Relaxed point defects in Zr7N3B8 (P-3m1)

Each is one defect in a periodic cell, named by the atoms that it adds and removes. Nearby atoms may have rearranged, and its site needn't be the most stable one. Unless it was free, the lattice is the bulk crystal's, which may come from another functional.

One N vacancy (B56N20Zr49), relaxed in r2SCAN:
125
Lattice="7.9645 -2.759 0 -1.5929 8.2769 0 -4.7787 13.7949 22.2984" pbc="T T T"
N 3.18 0.007 0.008
N 6.363 -0.011 0.009
N 1.595 2.724 0.015
N 4.795 2.757 0.006
N -0.029 5.537 0.016
N 3.213 5.539 0.015
Zr 6.387 1.845 1.333
Zr 0.007 1.856 1.331
Zr 3.174 1.854 1.33
Zr 1.592 4.594 1.302
Zr 4.759 4.592 1.329
Zr 0.011 7.345 1.334
Zr 3.185 7.341 1.337
N 1.591 0.916 2.649
N 4.78 0.92 2.639
N 6.368 3.683 2.649
N 4.783 6.439 2.65
N -0.004 3.68 2.653
N 3.186 3.68 2.656
N 1.594 6.441 2.652
Zr 1.59 2.761 4.085
Zr 4.779 2.761 4.091
Zr 0 5.522 4.086
Zr 3.184 5.52 4.086
Zr -1.595 8.28 4.089
Zr 1.591 8.283 4.091
Zr 4.775 8.28 4.092
B 6.372 1.841 5.821
B 1.593 4.6 5.824
B 4.777 4.601 5.818
B -0.001 7.36 5.819
B 3.184 7.359 5.82
B -1.594 10.119 5.819
B 1.592 10.12 5.82
B -0.001 3.681 5.851
B 3.184 3.682 5.85
B -1.594 6.44 5.85
B 1.592 6.44 5.851
B 4.776 6.44 5.851
B -0.002 9.2 5.851
B 3.185 9.199 5.851
Zr 4.777 2.761 7.606
Zr -0.001 5.521 7.605
Zr 3.186 5.52 7.605
Zr -1.593 8.279 7.605
Zr 1.592 8.28 7.606
Zr 4.778 8.279 7.605
Zr -0.002 11.038 7.605
B 1.593 4.599 9.377
B 4.779 4.599 9.378
B -1.593 6.439 9.38
B 1.592 6.439 9.379
B 4.778 6.439 9.379
B 0 7.359 9.377
B 3.186 7.358 9.377
B -0.001 9.198 9.379
B 3.185 9.198 9.38
B -1.593 10.117 9.378
B 1.592 10.117 9.377
B -1.594 11.957 9.379
B 1.592 11.957 9.379
B -3.185 12.876 9.378
Zr 3.186 5.517 11.149
Zr -1.593 8.277 11.149
Zr 1.594 8.277 11.149
Zr -3.186 11.036 11.149
Zr 0 11.036 11.149
Zr 3.186 11.036 11.149
Zr -1.594 13.795 11.149
B 4.779 6.436 12.921
B 0 7.356 12.92
B 3.187 7.356 12.92
B 0 9.196 12.921
B 3.186 9.196 12.923
B -1.592 10.115 12.921
B 1.592 10.115 12.919
B -1.593 11.955 12.921
B 1.593 11.954 12.923
B -3.185 12.874 12.919
B 0.001 12.873 12.92
B 3.187 12.874 12.919
B -3.186 14.714 12.922
B 0 14.714 12.921
Zr 1.594 8.274 14.689
Zr -3.182 11.034 14.696
Zr 0 11.032 14.696
Zr 3.187 11.033 14.696
Zr -1.592 13.792 14.689
Zr 1.593 13.793 14.689
Zr -3.187 16.555 14.697
B 1.594 10.111 16.445
B -3.183 12.874 16.445
B 0 12.874 16.446
B 3.185 12.874 16.445
B -1.59 15.632 16.445
B 1.593 15.63 16.446
B -0.001 9.195 16.481
B 3.187 9.191 16.478
B -1.592 10.113 16.491
B -1.592 11.952 16.482
B 1.591 11.953 16.478
B -3.183 14.715 16.477
B 0 14.712 16.474
B -4.777 17.472 16.481
Zr 3.187 11.032 18.218
Zr -3.226 11.057 18.202
Zr 0.042 11.058 18.204
Zr -1.58 13.77 18.218
Zr 1.607 13.81 18.218
Zr -3.185 16.503 18.205
Zr -0.02 16.552 18.217
N -3.195 12.885 19.64
N 0.01 12.882 19.636
N -4.782 15.619 19.637
N -1.592 15.62 19.634
N 1.582 15.638 19.633
N 0.013 18.395 19.639
Zr 1.576 11.947 20.927
Zr -3.184 14.74 20.929
Zr 0 14.717 20.937
Zr 1.608 17.458 20.929
Zr -4.788 17.461 20.989
Zr -1.577 17.471 20.99
Zr -3.191 20.248 20.985
N -4.778 13.796 22.294
